Relaxed structures from a DFT study of the etch step NF3(g) → F (on 1 Al) + NF2 (on 2 Al) (NF3 breaking its N-F bond) on bare Al(111)

They can include metastable forms and reference structures, such as a clean host or a free molecule. Learned potentials proposed many of the starting structures, and made any amorphous part.

A slab (Al64F3N), relaxed in r2SCAN+rVV10 with the first 32 atoms held:
68
Lattice="11.281 0 0 -5.6405 9.7696 0 0 0 25" pbc="T T F"
Al 0 1.628 6
Al 2.82 1.628 6
Al 5.641 1.628 6
Al 8.461 1.628 6
Al -1.41 4.071 6
Al 1.41 4.071 6
Al 4.23 4.071 6
Al 7.051 4.071 6
Al -2.82 6.513 6
Al 0 6.513 6
Al 2.82 6.513 6
Al 5.641 6.513 6
Al -4.23 8.956 6
Al -1.41 8.956 6
Al 1.41 8.956 6
Al 4.23 8.956 6
Al 1.41 0.814 8.303
Al 4.23 0.814 8.303
Al 7.051 0.814 8.303
Al 9.871 0.814 8.303
Al 0 3.257 8.303
Al 2.82 3.257 8.303
Al 5.64 3.257 8.303
Al 8.461 3.257 8.303
Al -1.41 5.699 8.303
Al 1.41 5.699 8.303
Al 4.23 5.699 8.303
Al 7.051 5.699 8.303
Al -2.82 8.141 8.303
Al 0 8.141 8.303
Al 2.82 8.141 8.303
Al 5.641 8.141 8.303
Al 2.821 0 10.588
Al 5.64 0 10.588
Al 1.412 2.441 10.588
Al 4.23 2.442 10.588
Al 7.049 2.441 10.588
Al 9.871 2.439 10.578
Al 0.003 4.887 10.578
Al 2.822 4.885 10.588
Al 5.639 4.885 10.588
Al 8.457 4.887 10.578
Al -4.232 7.328 10.588
Al -1.41 7.329 10.588
Al 1.411 7.328 10.588
Al 4.23 7.327 10.589
Al -5.64 9.768 10.588
Al 2.82 9.768 10.588
Al 0 1.628 12.901
Al 2.821 1.628 12.906
Al 5.64 1.628 12.906
Al 8.461 1.628 12.901
Al -1.41 4.071 12.87
Al 1.41 4.07 12.901
Al 4.23 4.07 12.905
Al 7.05 4.07 12.901
Al -2.82 6.513 12.901
Al 0 6.513 12.901
Al 2.82 6.513 12.906
Al 5.64 6.513 12.906
Al -4.23 8.956 12.905
Al -1.41 8.956 12.906
Al 1.41 8.956 12.905
Al 4.23 8.955 12.906
N -1.413 4.086 16.054
F -0.917 2.956 16.673
F 8.635 4.223 16.658
F -0.684 5.087 16.663

A slab (Al64F3N), relaxed in r2SCAN+rVV10 with the first 32 atoms held:
68
Lattice="11.281 0 0 -5.6405 9.7696 0 0 0 25" pbc="T T F"
Al 0 1.628 6
Al 2.82 1.628 6
Al 5.641 1.628 6
Al 8.461 1.628 6
Al -1.41 4.071 6
Al 1.41 4.071 6
Al 4.23 4.071 6
Al 7.051 4.071 6
Al -2.82 6.513 6
Al 0 6.513 6
Al 2.82 6.513 6
Al 5.641 6.513 6
Al -4.23 8.956 6
Al -1.41 8.956 6
Al 1.41 8.956 6
Al 4.23 8.956 6
Al 1.41 0.814 8.303
Al 4.23 0.814 8.303
Al 7.051 0.814 8.303
Al 9.871 0.814 8.303
Al 0 3.257 8.303
Al 2.82 3.257 8.303
Al 5.64 3.257 8.303
Al 8.461 3.257 8.303
Al -1.41 5.699 8.303
Al 1.41 5.699 8.303
Al 4.23 5.699 8.303
Al 7.051 5.699 8.303
Al -2.82 8.141 8.303
Al 0 8.141 8.303
Al 2.82 8.141 8.303
Al 5.641 8.141 8.303
Al 0 0.002 10.589
Al 2.821 0 10.589
Al 5.64 0 10.589
Al 8.461 0.001 10.588
Al -1.411 2.443 10.589
Al 1.411 2.442 10.588
Al 4.231 2.441 10.588
Al 7.05 2.442 10.588
Al -2.821 4.885 10.586
Al 0 4.883 10.586
Al 2.821 4.884 10.587
Al 5.641 4.884 10.587
Al -4.23 7.328 10.587
Al -1.411 7.328 10.586
Al 1.411 7.328 10.586
Al 4.231 7.328 10.587
Al -0.001 1.629 12.906
Al 2.821 1.628 12.908
Al 5.641 1.629 12.905
Al 8.459 1.632 12.909
Al -1.411 4.072 12.909
Al 1.409 4.071 12.903
Al 4.229 4.071 12.907
Al 7.05 4.074 12.9
Al -2.821 6.517 12.899
Al -0.001 6.516 12.896
Al 2.819 6.514 12.902
Al 5.639 6.514 12.902
Al -4.23 8.956 12.909
Al -1.408 8.958 12.906
Al 1.41 8.957 12.906
Al 4.231 8.956 12.902
F -2.916 5.341 18.612
F -1.756 7.142 18.633
F -0.779 5.236 18.716
N -1.846 5.918 19.268

A slab (Al64F3N), relaxed in r2SCAN+rVV10 with the first 32 atoms held:
68
Lattice="11.281 0 0 -5.6405 9.7696 0 0 0 25" pbc="T T F"
Al 0 1.628 6
Al 2.82 1.628 6
Al 5.641 1.628 6
Al 8.461 1.628 6
Al -1.41 4.071 6
Al 1.41 4.071 6
Al 4.23 4.071 6
Al 7.051 4.071 6
Al -2.82 6.513 6
Al 0 6.513 6
Al 2.82 6.513 6
Al 5.641 6.513 6
Al -4.23 8.956 6
Al -1.41 8.956 6
Al 1.41 8.956 6
Al 4.23 8.956 6
Al 1.41 0.814 8.303
Al 4.23 0.814 8.303
Al 7.051 0.814 8.303
Al 9.871 0.814 8.303
Al 0 3.257 8.303
Al 2.82 3.257 8.303
Al 5.64 3.257 8.303
Al 8.461 3.257 8.303
Al -1.41 5.699 8.303
Al 1.41 5.699 8.303
Al 4.23 5.699 8.303
Al 7.051 5.699 8.303
Al -2.82 8.141 8.303
Al 0 8.141 8.303
Al 2.82 8.141 8.303
Al 5.641 8.141 8.303
Al 0.002 0.001 10.586
Al 2.82 0 10.589
Al 5.638 0.002 10.586
Al 8.461 0.002 10.581
Al -1.41 2.443 10.588
Al 1.41 2.442 10.589
Al 4.23 2.442 10.589
Al 7.051 2.443 10.589
Al -2.82 4.885 10.588
Al -0.001 4.884 10.588
Al 2.82 4.882 10.585
Al 5.642 4.884 10.588
Al -4.229 7.327 10.588
Al -1.411 7.327 10.588
Al 1.408 7.326 10.58
Al 4.233 7.326 10.58
Al 0 1.628 12.906
Al 2.82 1.628 12.906
Al 5.64 1.628 12.905
Al 8.461 1.628 12.904
Al -1.41 4.07 12.906
Al 1.41 4.071 12.906
Al 4.23 4.071 12.906
Al 7.051 4.07 12.907
Al -2.82 6.512 12.906
Al 0 6.513 12.902
Al 2.82 6.512 12.886
Al 5.641 6.513 12.902
Al -4.23 8.955 12.905
Al -1.41 8.955 12.906
Al 1.41 8.956 12.889
Al 4.231 8.955 12.889
F 3.52 6.948 16.443
F 1.633 7.967 16.41
F 3.459 9.091 16.458
N 2.858 7.998 17.053
